Relaxed point defects in InAl9Mg5Te20 (I-4)

Each is one defect in a periodic cell, named by the atoms that it adds and removes. Nearby atoms may have rearranged, and its site needn't be the most stable one. Unless it was free, the lattice is the bulk crystal's, which may come from another functional.

One Te vacancy (Al18In2Mg10Te39, charge +2), relaxed in r2SCAN+rVV10:
69
Lattice="0 0 11.8744 13.8342 0 0 0 13.8342 0" pbc="T T T"
Al 8.318 2.747 0.014
Al 2.738 5.504 0.021
Al 11.1 8.292 0.013
Al 5.535 11.067 0.017
In 13.597 0.54 0.446
Te 6.189 1.922 1.34
Te 4.859 6.364 1.315
Te 8.992 7.464 1.345
Te 13.203 9.177 1.344
Te 3.35 10.33 1.279
Te 7.649 11.893 1.346
Te 10.45 3.524 1.354
Te 0.641 4.689 1.396
Te 2.271 0.873 1.48
Te 11.511 12.978 1.503
Mg 5.564 4.168 2.893
Al 9.717 5.498 2.937
Mg 13.812 6.937 2.942
Al 4.118 8.349 2.87
Mg 8.304 9.659 2.914
Al 12.434 11.023 3.044
Mg 2.772 12.415 3.036
Al 6.921 13.827 2.962
Mg 10.993 1.429 3.117
Al 1.451 2.844 3.069
Te 6.048 9.171 4.45
Te 7.773 4.69 4.494
Te 2.217 7.561 4.51
Te 8.789 0.747 4.645
Te 13.299 2.041 4.608
Te 3.417 3.601 4.613
Te 11.634 6.256 4.563
Te 10.452 10.311 4.618
Te 0.554 11.803 4.617
Te 4.978 13.127 4.59
Al 4.227 1.456 5.878
Al 12.452 4.161 5.938
In 6.899 6.938 5.916
Al 1.388 9.65 5.853
Al 9.631 12.456 5.917
Te 2.095 0.528 7.199
Te 6.283 2.222 7.329
Te 10.311 3.362 7.258
Te 0.754 4.939 7.27
Te 13.197 8.748 7.256
Te 3.537 10.288 7.273
Te 7.565 11.624 7.344
Te 11.781 13.268 7.255
Te 4.684 6.058 7.397
Te 9.133 7.778 7.404
Mg 11.814 10.773 8.408
Al 3.415 12.533 8.431
Mg 1.518 2.761 8.838
Mg 7.002 0.039 8.91
Al 10.997 1.395 8.851
Mg 9.691 5.517 8.947
Al 0.022 6.83 8.94
Al 5.528 4.139 8.965
Al 8.274 9.678 8.982
Mg 4.15 8.198 9.061
Te 13.013 2.274 10.299
Te 9.163 0.633 10.546
Te 7.501 4.856 10.548
Te 11.89 6.175 10.544
Te 4.727 13.214 10.511
Te 3.582 3.383 10.569
Te 1.903 7.624 10.575
Te 6.341 8.95 10.585
Te 10.234 10.44 10.591

One Te vacancy (Al18In2Mg10Te39, charge -2), relaxed in r2SCAN+rVV10:
69
Lattice="0 0 11.8744 13.8342 0 0 0 13.8342 0" pbc="T T T"
Te 1.982 0.731 1.334
Te 6.182 1.911 1.333
Te 0.666 4.71 1.349
Te 4.871 6.37 1.308
Te 9.031 7.544 1.313
Te 3.347 10.308 1.344
Te 7.591 11.925 1.292
Te 10.425 3.545 1.352
Te 13.192 9.215 1.393
Te 11.456 13 1.606
Al 1.393 2.697 2.92
Mg 5.521 4.144 2.877
Al 9.719 5.552 2.897
Mg 0.006 6.941 2.894
Al 4.106 8.329 2.899
Mg 8.359 9.76 2.892
Mg 2.728 12.516 2.999
Al 6.928 13.829 2.99
Mg 11.032 1.401 3.09
Al 12.366 11.103 3.077
Te 7.768 4.719 4.443
Te 6.099 9.133 4.411
Te 3.354 3.514 4.511
Te 11.649 6.306 4.536
Te 2.204 7.504 4.519
Te 13.267 2.096 4.597
Te 0.584 11.725 4.625
Te 4.96 13.147 4.588
Te 8.832 0.696 4.685
Te 10.451 10.273 4.69
Al 4.144 1.437 5.943
Al 12.444 4.203 5.929
In 6.937 6.94 5.942
Al 1.467 9.605 5.938
Al 9.723 12.425 6.042
Te 3.636 10.43 7.135
Te 2.087 0.592 7.275
Te 6.264 2.211 7.331
Te 10.31 3.402 7.259
Te 0.711 4.998 7.303
Te 4.701 6.077 7.391
Te 9.153 7.764 7.439
Te 7.588 11.634 7.374
Te 11.837 13.25 7.384
Te 13.216 9.045 7.459
Al 2.282 12.115 8.78
Al 11.077 1.444 8.871
Mg 1.282 2.714 8.883
Al 0.016 6.964 8.909
Mg 4.208 8.371 8.912
Al 5.498 4.125 8.954
Mg 9.724 5.52 8.987
Al 8.44 9.764 9.009
Mg 6.731 13.8 8.976
Mg 13.354 11.424 9.155
Te 9.064 0.674 10.434
Te 10.53 10.504 10.417
Te 4.428 13.025 10.378
Te 12.953 2.137 10.502
Te 3.517 3.39 10.517
Te 7.482 4.856 10.54
Te 1.99 7.662 10.51
Te 6.412 9.01 10.549
Te 11.932 6.225 10.559
In 13.666 13.222 11.524
Al 11.137 8.404 11.829
Al 5.446 11.121 11.838
Al 8.304 2.728 11.871
Al 2.757 5.525 11.852

One Te vacancy (Al18In2Mg10Te39, charge +1, atomic moments summing to 0.5 μB), relaxed in r2SCAN+rVV10:
69
Lattice="0 0 11.8744 13.8342 0 0 0 13.8342 0" pbc="T T T"
Al 8.339 2.736 0.011
Al 2.746 5.485 0.012
Al 11.107 8.293 0.005
Al 5.513 11.07 0.03
In 13.381 1.134 0.871
Te 6.201 1.916 1.32
Te 4.866 6.352 1.306
Te 8.993 7.463 1.338
Te 3.339 10.328 1.298
Te 7.639 11.893 1.334
Te 10.446 3.493 1.39
Te 0.684 4.654 1.418
Te 13.193 9.149 1.364
Te 2.313 0.857 1.454
Te 11.503 12.893 1.454
Mg 5.56 4.15 2.881
Al 9.725 5.497 2.931
Mg 13.819 6.907 2.931
Al 4.117 8.339 2.862
Mg 8.326 9.669 2.91
Al 12.394 11.032 3.027
Mg 2.746 12.458 3.025
Al 6.919 13.825 2.959
Mg 11.032 1.3 3.084
Al 1.53 2.768 3.067
Te 6.057 9.161 4.43
Te 7.766 4.696 4.475
Te 2.223 7.546 4.507
Te 8.788 0.749 4.635
Te 13.323 2.038 4.619
Te 3.446 3.613 4.642
Te 11.642 6.252 4.557
Te 0.543 11.78 4.606
Te 4.981 13.115 4.59
Te 10.444 10.286 4.654
Al 1.379 9.64 5.841
Al 4.255 1.453 5.874
Al 12.46 4.152 5.934
In 6.903 6.937 5.911
Al 9.607 12.449 5.905
Te 2.115 0.53 7.174
Te 10.286 3.362 7.201
Te 0.769 4.963 7.241
Te 11.753 13.272 7.222
Te 6.303 2.213 7.341
Te 13.202 8.744 7.267
Te 3.528 10.278 7.267
Te 4.702 6.068 7.416
Te 9.118 7.763 7.433
Te 7.549 11.62 7.359
Mg 11.778 10.777 8.365
Al 3.418 12.534 8.417
Al 11.023 1.424 8.823
Mg 1.497 2.758 8.807
Mg 7.006 0.035 8.939
Mg 9.716 5.483 8.94
Al 0.017 6.814 8.938
Al 5.544 4.135 8.969
Al 8.262 9.677 8.998
Mg 4.14 8.208 9.071
Te 13.022 2.282 10.2
Te 9.189 0.638 10.529
Te 3.581 3.376 10.539
Te 7.521 4.851 10.546
Te 4.713 13.213 10.51
Te 11.892 6.166 10.555
Te 1.896 7.606 10.579
Te 6.327 8.949 10.6
Te 10.235 10.441 10.581

One Mg vacancy (Al18In2Mg9Te40, charge -1, atomic moments summing to 0.6 μB), relaxed in r2SCAN+rVV10:
69
Lattice="0 0 11.8744 13.8342 0 0 0 13.8342 0" pbc="T T T"
Al 11.101 8.326 0.003
Te 6.174 1.938 1.313
Te 10.47 3.53 1.3
Te 4.835 6.331 1.325
Te 8.997 7.479 1.349
Te 7.613 11.904 1.345
Te 2.209 0.856 1.437
Te 0.661 4.697 1.364
Te 13.185 9.139 1.407
Te 3.386 10.284 1.354
Te 11.636 13.021 1.431
Mg 5.487 4.127 2.916
Al 9.74 5.488 2.915
Al 4.114 8.295 2.92
Mg 8.31 9.696 2.914
Al 6.874 0.009 2.971
Mg 11.077 1.399 3.025
Al 1.405 2.786 3.017
Mg 0.009 6.892 2.96
Al 12.443 11.093 3.012
Mg 2.766 12.468 3.011
Te 7.765 4.678 4.445
Te 6.067 9.124 4.465
Te 8.84 0.716 4.575
Te 13.27 2.066 4.614
Te 3.358 3.509 4.623
Te 11.648 6.241 4.565
Te 2.2 7.543 4.579
Te 10.469 10.332 4.588
Te 0.58 11.799 4.626
Te 4.949 13.138 4.625
In 6.915 6.896 5.943
Al 1.399 9.658 5.937
Al 9.653 12.444 5.941
Al 4.111 1.397 6.04
Al 12.47 4.173 6.013
Te 6.271 2.222 7.329
Te 10.268 3.373 7.253
Te 13.122 8.837 7.272
Te 3.524 10.461 7.265
Te 7.562 11.625 7.325
Te 11.76 13.276 7.276
Te 2.023 0.694 7.446
Te 4.691 6.058 7.405
Te 9.155 7.763 7.392
Te 0.7 4.791 7.476
Mg 12.464 11.061 8.844
Al 2.755 12.449 8.822
Mg 6.919 0.016 8.917
Al 11.075 1.454 8.87
Al 0.026 6.871 8.87
Al 5.466 4.106 9.002
Mg 9.706 5.512 8.964
Mg 4.125 8.302 8.957
Al 8.325 9.7 8.953
Te 13.19 2.264 10.142
Te 3.419 3.372 10.395
Te 0.856 11.587 10.426
Te 9.153 0.661 10.495
Te 7.485 4.858 10.538
Te 11.909 6.213 10.538
Te 1.926 7.636 10.536
Te 6.352 8.961 10.538
Te 10.295 10.448 10.531
Te 4.699 13.159 10.481
In 13.825 0.084 11.748
Al 2.755 5.457 11.793
Al 8.314 2.746 11.868
Al 5.505 11.079 11.866

One Al vacancy (Al17In2Mg10Te40, charge -3), relaxed in r2SCAN+rVV10:
69
Lattice="0 0 11.8744 13.8342 0 0 0 13.8342 0" pbc="T T T"
Te 6.206 1.946 1.345
Te 10.426 3.562 1.317
Te 3.404 10.277 1.318
Te 7.626 11.889 1.346
Te 2.231 0.856 1.434
Te 0.706 4.721 1.386
Te 4.898 6.331 1.382
Te 8.931 7.506 1.384
Te 13.122 9.115 1.38
Te 11.602 12.981 1.433
Al 9.705 5.527 2.927
Al 4.12 8.308 2.927
Al 6.914 0 2.966
Mg 11.054 1.398 2.971
Al 1.389 2.791 3.007
Mg 5.518 4.139 2.958
Mg 13.831 6.919 2.969
Mg 8.317 9.697 2.961
Al 12.444 11.044 3.005
Mg 2.776 12.438 2.975
Te 13.246 2.01 4.55
Te 7.768 4.685 4.499
Te 6.063 9.144 4.493
Te 8.861 0.708 4.584
Te 3.358 3.508 4.615
Te 11.634 6.206 4.551
Te 2.195 7.621 4.555
Te 10.481 10.323 4.617
Te 0.587 11.815 4.553
Te 4.971 13.119 4.588
Al 4.149 1.393 5.954
Al 12.539 4.132 5.988
In 6.909 6.915 5.989
Al 1.288 9.694 5.996
Al 9.685 12.438 5.955
Te 2.06 0.575 7.315
Te 6.25 2.212 7.323
Te 10.3 3.373 7.262
Te 0.628 5.054 7.315
Te 13.209 8.775 7.341
Te 3.529 10.46 7.264
Te 7.58 11.628 7.322
Te 11.774 13.263 7.313
Te 4.659 6.091 7.411
Te 9.165 7.752 7.4
Al 11.056 1.446 8.848
Mg 1.379 2.922 8.754
Mg 12.454 10.918 8.76
Al 2.776 12.389 8.849
Mg 6.918 0.003 8.905
Al 5.468 4.14 8.962
Mg 9.836 5.542 9.042
Al 8.358 9.696 8.958
Mg 3.993 8.297 9.056
Te 13.006 2.253 10.399
Te 0.828 11.583 10.404
Te 9.129 0.665 10.488
Te 3.54 3.383 10.547
Te 7.492 4.857 10.489
Te 11.969 6.281 10.483
Te 1.851 7.537 10.473
Te 6.341 8.975 10.495
Te 10.288 10.444 10.543
Te 4.706 13.17 10.484
In -0.001 0.003 11.82
Al 2.777 5.626 11.816
Al 11.052 8.205 11.814
Al 8.312 2.769 11.851
Al 5.52 11.067 11.852

One Al vacancy (Al17In2Mg10Te40, charge -2, atomic moments summing to 0.6 μB), relaxed in r2SCAN+rVV10:
69
Lattice="0 0 11.8744 13.8342 0 0 0 13.8342 0" pbc="T T T"
Te 6.206 1.948 1.35
Te 10.439 3.572 1.316
Te 3.382 10.253 1.298
Te 2.225 0.857 1.444
Te 0.677 4.731 1.362
Te 4.854 6.345 1.353
Te 8.953 7.502 1.376
Te 13.136 9.107 1.359
Te 7.622 11.881 1.355
Te 11.605 12.984 1.453
Mg 5.505 4.151 2.942
Al 9.719 5.531 2.935
Al 4.105 8.307 2.932
Mg 11.059 1.413 2.988
Al 1.385 2.807 3
Mg 13.827 6.922 2.965
Mg 8.327 9.688 2.964
Al 12.439 11.028 2.999
Mg 2.764 12.424 2.971
Al 6.911 13.832 2.966
Te 7.764 4.692 4.483
Te 6.056 9.145 4.485
Te 8.859 0.704 4.583
Te 13.253 2.052 4.572
Te 3.345 3.525 4.616
Te 11.646 6.231 4.576
Te 2.183 7.606 4.568
Te 10.497 10.298 4.636
Te 0.577 11.788 4.561
Te 4.96 13.121 4.578
Al 4.141 1.395 5.944
Al 9.684 12.434 5.946
Al 12.516 4.159 6.022
In 6.918 6.92 5.972
Al 1.329 9.691 6.005
Te 2.05 0.559 7.298
Te 6.248 2.205 7.31
Te 10.292 3.373 7.273
Te 3.552 10.473 7.26
Te 7.576 11.627 7.31
Te 11.777 13.276 7.294
Te 0.672 5.035 7.355
Te 4.671 6.078 7.397
Te 9.165 7.748 7.408
Te 13.271 8.766 7.439
Mg 1.385 2.854 8.784
Mg 12.43 10.972 8.774
Mg 6.919 0 8.904
Al 11.047 1.435 8.856
Al 2.784 12.397 8.854
Al 5.482 4.131 8.952
Mg 9.785 5.526 9.045
Mg 4.064 8.31 9.011
Al 8.35 9.702 8.95
Te 12.995 2.246 10.408
Te 11.965 6.305 10.425
Te 1.859 7.559 10.415
Te 0.83 11.585 10.401
Te 9.123 0.662 10.498
Te 3.545 3.371 10.538
Te 7.474 4.862 10.513
Te 6.355 8.965 10.511
Te 10.277 10.463 10.54
Te 4.71 13.168 10.494
Al 2.75 5.585 11.79
Al 11.055 8.233 11.795
In 13.83 13.832 11.835
Al 8.314 2.769 11.863
Al 5.519 11.06 11.857

One In vacancy (Al18InMg10Te40, charge -2, atomic moments summing to 0.5 μB), relaxed in r2SCAN+rVV10:
69
Lattice="0 0 11.8744 13.8342 0 0 0 13.8342 0" pbc="T T T"
Te 6.185 1.934 1.324
Te 10.438 3.527 1.34
Te 4.843 6.355 1.322
Te 8.993 7.478 1.316
Te 3.402 10.311 1.343
Te 7.656 11.903 1.319
Te 1.607 0.673 1.378
Te 0.654 4.702 1.411
Te 13.182 9.138 1.408
Te 12.251 13.175 1.378
Mg 5.499 4.14 2.895
Al 9.703 5.495 2.91
Al 4.131 8.34 2.912
Mg 8.34 9.693 2.889
Al 6.918 13.833 2.945
Mg 11.14 1.305 2.954
Al 1.366 2.688 2.988
Mg 0.002 6.921 2.969
Al 12.471 11.153 2.984
Mg 2.701 12.533 2.953
Te 8.886 0.702 4.532
Te 7.738 4.697 4.46
Te 11.605 6.292 4.546
Te 6.102 9.132 4.456
Te 10.487 10.356 4.546
Te 4.954 13.127 4.538
Te 13.228 2.115 4.649
Te 3.352 3.475 4.55
Te 2.233 7.538 4.551
Te 0.616 11.714 4.643
Al 4.153 1.385 5.94
Al 9.684 12.446 5.937
Al 12.399 4.212 5.968
In 6.919 6.916 5.963
Al 1.439 9.62 5.969
Te 10.255 3.384 7.241
Te 3.583 10.452 7.238
Te 2.086 0.556 7.293
Te 6.261 2.207 7.312
Te 0.708 4.978 7.295
Te 13.129 8.86 7.298
Te 7.577 11.632 7.31
Te 11.75 13.279 7.289
Te 4.683 6.066 7.426
Te 9.156 7.773 7.422
Mg 6.921 0.002 8.928
Al 11.13 1.488 8.888
Mg 1.224 2.703 8.914
Al 0.003 6.918 8.919
Mg 12.615 11.136 8.915
Al 2.708 12.344 8.889
Al 5.47 4.092 8.977
Mg 9.715 5.5 8.968
Mg 4.122 8.339 8.97
Al 8.364 9.743 8.974
Te 9.144 0.657 10.472
Te 12.972 2.083 10.482
Te 3.486 3.357 10.543
Te 7.471 4.839 10.529
Te 6.367 8.991 10.531
Te 10.35 10.475 10.539
Te 0.873 11.734 10.486
Te 4.698 13.172 10.468
Te 11.912 6.179 10.561
Te 1.928 7.65 10.563
Al 8.323 2.72 11.858
Al 2.717 5.502 11.867
Al 11.122 8.33 11.863
Al 5.516 11.112 11.858

One interstitial Te atom (Al18In2Mg10Te41, charge -2), relaxed in r2SCAN+rVV10:
71
Lattice="0 0 11.8744 13.8342 0 0 0 13.8342 0" pbc="T T T"
Al 2.894 5.364 0.134
Al 5.61 11.224 0.061
Te 10.479 3.583 1.252
Te 9.042 7.532 1.324
Te 13.256 9.195 1.281
Te 3.47 10.309 1.32
Te 6.356 2.041 1.44
Te 0.712 4.545 1.362
Te 4.99 6.3 1.434
Te 7.745 11.953 1.408
Te 11.629 13.108 1.376
Te 2.25 0.85 1.625
Mg 13.81 6.852 2.704
Al 9.675 5.495 2.864
Al 4.108 8.307 2.891
Mg 8.221 9.684 2.931
Al 12.475 11.135 2.864
Al 7.052 0.076 3.014
Mg 11.141 1.482 2.988
Al 1.44 2.793 3.146
Mg 5.593 4.146 3.06
Mg 2.874 12.39 3.073
Te 11.658 6.205 4.394
Te 2.098 7.466 4.366
Te 10.485 10.415 4.384
Te 5.983 9.147 4.526
Te 9.001 0.795 4.637
Te 7.824 4.713 4.566
Te 0.58 11.728 4.556
Te 5.077 13.204 4.585
Te 13.287 2.073 4.685
Te 3.412 3.574 4.692
Al 0.762 9.35 5.657
Al 9.993 12.513 5.875
Al 4.203 1.434 6.005
Al 12.472 4.235 5.962
In 6.756 6.889 6.005
Te 12.351 8.694 6.926
Te 7.961 11.642 7.213
Te 10.367 3.413 7.315
Te 0.72 5.141 7.262
Te 12.026 13.306 7.308
Te 2.105 0.684 7.386
Te 6.309 2.165 7.377
Te 9.007 7.702 7.411
Te 4.606 6.159 7.594
Te 4.55 11.298 7.69
Te 1.828 9.266 7.975
Al 0.141 7.328 8.703
Mg 12.696 10.889 8.664
Mg 6.487 13.478 8.728
Al 11.068 1.379 8.861
Mg 1.413 2.964 8.856
Al 5.539 4.125 8.978
Mg 9.804 5.566 9.02
Al 8.463 9.75 8.955
Mg 4.268 8.621 9.078
Al 3.01 12.7 9.111
Te 9.003 0.633 10.308
Te 12.988 2.31 10.394
Te 12.077 6.352 10.448
Te 0.921 11.74 10.426
Te 7.536 4.878 10.532
Te 10.466 10.51 10.456
Te 3.626 3.281 10.576
Te 6.535 9.103 10.653
Te 2.112 7.418 10.757
Te 4.766 13.49 10.942
Al 8.38 2.714 11.774
Al 11.151 8.373 11.815
In 0.08 0.117 11.871

One interstitial Te atom (Al18In2Mg10Te41, charge -1, atomic moments summing to 0.6 μB), relaxed in r2SCAN+rVV10:
71
Lattice="0 0 11.8744 13.8342 0 0 0 13.8342 0" pbc="T T T"
In 0.107 0.117 0.008
Al 2.863 5.356 0.118
Al 5.636 11.199 0.051
Te 10.494 3.604 1.31
Te 9.029 7.531 1.33
Te 13.198 9.212 1.319
Te 3.462 10.337 1.292
Te 6.324 2.02 1.405
Te 0.702 4.531 1.362
Te 4.968 6.303 1.392
Te 7.757 11.965 1.397
Te 11.651 13.107 1.398
Te 2.308 0.84 1.593
Mg 13.8 6.847 2.69
Al 4.107 8.321 2.844
Al 9.688 5.528 2.896
Mg 8.25 9.693 2.919
Al 12.416 11.137 2.927
Al 7.033 0.07 3.012
Mg 11.134 1.47 3.023
Mg 5.597 4.152 3.029
Al 1.468 2.771 3.128
Mg 2.853 12.389 3.083
Te 2.116 7.451 4.336
Te 11.681 6.214 4.42
Te 5.99 9.158 4.464
Te 10.437 10.417 4.492
Te 8.956 0.812 4.644
Te 7.815 4.74 4.561
Te 0.559 11.721 4.572
Te 5.074 13.178 4.604
Te 13.316 2.053 4.679
Te 3.426 3.575 4.684
Al 0.753 9.321 5.579
Al 12.5 4.219 5.948
Al 4.239 1.436 5.982
In 6.759 6.932 5.979
Al 9.825 12.524 5.951
Te 12.395 8.656 6.966
Te 2.157 0.604 7.335
Te 6.338 2.273 7.335
Te 10.382 3.422 7.299
Te 0.75 5.104 7.27
Te 7.731 11.726 7.323
Te 11.933 13.282 7.312
Te 8.993 7.782 7.391
Te 4.593 6.167 7.543
Te 4.322 10.88 7.519
Te 1.732 9.321 7.936
Mg 12.698 10.907 8.684
Mg 1.463 2.888 8.824
Al 0.106 7.209 8.779
Mg 6.95 0.051 8.941
Al 11.151 1.435 8.856
Al 5.537 4.177 8.973
Mg 9.782 5.602 8.968
Al 8.394 9.783 8.982
Al 3.067 12.58 8.996
Mg 4.219 8.472 9.156
Te 13.057 2.332 10.399
Te 10.447 10.515 10.444
Te 0.956 11.758 10.406
Te 9.2 0.694 10.47
Te 7.548 4.905 10.52
Te 12.022 6.315 10.483
Te 3.641 3.291 10.557
Te 6.512 9.054 10.681
Te 4.857 13.408 10.738
Te 2.046 7.442 10.773
Al 8.39 2.789 11.841
Al 11.121 8.38 11.815

One interstitial Te atom (Al18In2Mg10Te41, charge -3, atomic moments summing to 0.6 μB), relaxed in r2SCAN+rVV10:
71
Lattice="0 0 11.8744 13.8342 0 0 0 13.8342 0" pbc="T T T"
In 0.094 0.12 0.012
Al 5.609 11.262 0.062
Al 2.904 5.385 0.179
Te 10.566 3.543 1.154
Te 9.062 7.511 1.333
Te 13.251 9.204 1.283
Te 3.434 10.345 1.26
Te 6.383 2.046 1.43
Te 0.719 4.539 1.382
Te 7.759 11.987 1.39
Te 11.643 13.114 1.393
Te 5 6.335 1.477
Te 2.252 0.828 1.668
Mg 0.026 6.867 2.706
Al 9.74 5.414 2.805
Al 4.143 8.405 2.887
Mg 8.192 9.689 2.902
Al 12.471 11.13 2.879
Al 7.069 0.093 3.019
Mg 11.14 1.509 2.992
Mg 5.716 4.184 3.084
Mg 2.894 12.36 3.102
Al 1.468 2.802 3.169
Te 11.696 6.185 4.349
Te 2.142 7.497 4.366
Te 10.475 10.389 4.371
Te 8.018 4.555 4.507
Te 5.947 9.368 4.482
Te 0.586 11.698 4.574
Te 5.085 13.252 4.599
Te 9.018 0.786 4.657
Te 13.3 2.076 4.692
Te 3.461 3.624 4.672
Al 0.739 9.314 5.681
In 6.494 6.784 5.795
Al 9.986 12.483 5.867
Al 4.22 1.492 6.004
Al 12.472 4.24 5.96
Te 12.311 8.653 6.921
Te 7.961 11.625 7.22
Te 10.386 3.411 7.338
Te 0.722 5.144 7.256
Te 12.03 13.275 7.293
Te 2.12 0.721 7.378
Te 6.306 2.197 7.411
Te 8.813 7.643 7.36
Te 4.52 11.29 7.688
Te 4.487 6.145 7.787
Te 1.796 9.254 8.01
Mg 12.692 10.854 8.649
Al 0.114 7.311 8.713
Mg 6.455 13.464 8.687
Al 11.094 1.362 8.853
Mg 1.466 2.997 8.867
Al 8.458 9.684 8.92
Al 5.508 4.138 9.048
Mg 9.752 5.613 8.978
Al 3.006 12.722 9.103
Mg 4.236 8.61 9.157
Te 9.021 0.612 10.282
Te 13.034 2.293 10.364
Te 12.047 6.339 10.434
Te 10.46 10.483 10.434
Te 0.913 11.757 10.409
Te 7.548 4.863 10.559
Te 3.615 3.267 10.666
Te 6.531 9.138 10.675
Te 2.047 7.431 10.837
Te 4.764 13.522 10.927
Al 8.414 2.691 11.758
Al 11.148 8.365 11.814

One interstitial Mg atom (Al18In2Mg11Te40, charge +2), relaxed in r2SCAN+rVV10:
71
Lattice="0 0 11.8744 13.8342 0 0 0 13.8342 0" pbc="T T T"
In 0.04 0.051 0.002
Al 8.293 2.703 0.002
Al 2.789 5.486 0.004
Al 11.092 8.317 0
Te 6.173 1.916 1.338
Te 10.434 3.526 1.311
Te 4.885 6.354 1.346
Te 8.964 7.481 1.306
Te 3.374 10.3 1.339
Te 7.612 11.932 1.31
Te 0.682 4.675 1.361
Te 13.196 9.134 1.356
Te 11.623 13.012 1.427
Te 2.268 0.866 1.463
Al 9.612 5.472 2.842
Mg 8.183 9.679 2.804
Mg 5.509 4.117 2.907
Mg 0.139 6.931 2.861
Al 4.134 8.335 2.897
Al 12.514 11.094 2.941
Al 6.896 0.002 2.978
Mg 11.064 1.395 3.023
Al 1.439 2.785 3.03
Mg 2.799 12.463 3.018
Te 11.721 6.089 4.388
Te 10.376 10.479 4.438
Te 7.773 4.649 4.489
Te 6.052 9.176 4.486
Te 8.844 0.747 4.589
Te 13.288 2.025 4.593
Te 3.381 3.54 4.621
Te 2.237 7.553 4.563
Te 0.565 11.802 4.609
Te 4.988 13.105 4.619
In 6.77 6.862 5.84
Al 4.177 1.402 5.941
Al 1.499 9.701 5.859
Al 12.477 4.072 6.006
Mg 11.07 8.274 5.951
Al 9.624 12.531 6.014
Te 2.052 0.573 7.259
Te 6.279 2.22 7.304
Te 10.297 3.359 7.26
Te 0.745 4.995 7.26
Te 3.553 10.478 7.283
Te 7.544 11.621 7.314
Te 11.791 13.287 7.265
Te 4.638 6.059 7.425
Te 13.292 8.948 7.445
Te 8.925 7.657 7.561
Mg 6.899 0.025 8.912
Al 11.049 1.411 8.876
Mg 1.418 2.767 8.858
Al 2.787 12.453 8.851
Al 5.51 4.109 8.953
Al 0.044 6.829 8.985
Mg 4.143 8.321 8.969
Al 8.288 9.796 9.027
Mg 12.439 11.196 8.964
Mg 9.715 5.39 9.059
Te 12.991 2.26 10.403
Te 9.131 0.626 10.486
Te 3.564 3.362 10.542
Te 0.881 11.628 10.451
Te 4.69 13.215 10.484
Te 7.465 4.831 10.565
Te 11.907 6.183 10.567
Te 1.957 7.621 10.573
Te 6.338 8.989 10.57
Te 10.291 10.453 10.563
Al 5.483 11.124 11.863

One interstitial Mg atom (Al18In2Mg11Te40, charge +1, atomic moments summing to 0.6 μB), relaxed in r2SCAN+rVV10:
71
Lattice="0 0 11.8744 13.8342 0 0 0 13.8342 0" pbc="T T T"
In 0.042 0.055 0.011
Al 2.784 5.486 0.025
Al 11.106 8.321 0.019
Te 10.486 3.503 1.232
Te 6.177 1.885 1.303
Te 8.981 7.465 1.317
Te 3.333 10.321 1.27
Te 7.622 11.951 1.288
Te 0.673 4.672 1.381
Te 4.875 6.367 1.362
Te 13.214 9.141 1.372
Te 2.263 0.851 1.495
Te 11.632 13.033 1.461
Al 9.604 5.394 2.81
Mg 8.126 9.674 2.787
Mg 5.558 4.106 2.878
Mg 0.131 6.93 2.886
Al 4.146 8.407 2.874
Al 6.904 0.003 2.976
Mg 11.046 1.429 3.03
Al 1.44 2.787 3.047
Al 12.51 11.091 2.959
Mg 2.822 12.432 3.027
Te 7.841 4.451 4.406
Te 11.699 6.086 4.382
Te 5.974 9.359 4.434
Te 10.362 10.449 4.423
Te 2.255 7.573 4.542
Te 8.844 0.734 4.609
Te 13.277 2.033 4.604
Te 3.399 3.563 4.597
Te 0.577 11.798 4.617
Te 4.997 13.126 4.633
In 6.721 6.832 5.735
Al 4.187 1.434 5.932
Al 1.508 9.694 5.868
Al 12.46 4.088 6.012
Mg 11.036 8.254 5.98
Al 9.624 12.499 6.002
Te 2.06 0.586 7.246
Te 11.793 13.279 7.249
Te 6.265 2.243 7.33
Te 10.289 3.373 7.284
Te 0.743 5 7.254
Te 3.555 10.468 7.305
Te 7.563 11.602 7.338
Te 13.29 8.946 7.44
Te 4.545 6.026 7.49
Te 8.933 7.668 7.611
Al 2.788 12.461 8.838
Mg 6.905 0.025 8.889
Al 11.054 1.407 8.862
Mg 1.452 2.783 8.85
Al 5.461 4.127 8.984
Al 0.054 6.833 8.988
Mg 4.153 8.29 8.991
Mg 12.423 11.191 8.958
Mg 9.713 5.427 9.081
Al 8.344 9.782 9.055
Te 13.015 2.246 10.374
Te 0.869 11.646 10.43
Te 9.139 0.615 10.469
Te 4.692 13.228 10.467
Te 3.55 3.333 10.605
Te 7.458 4.821 10.573
Te 11.927 6.189 10.583
Te 1.946 7.623 10.598
Te 6.351 9.011 10.576
Te 10.314 10.485 10.62
Al 8.303 2.692 11.862
Al 5.481 11.141 11.857
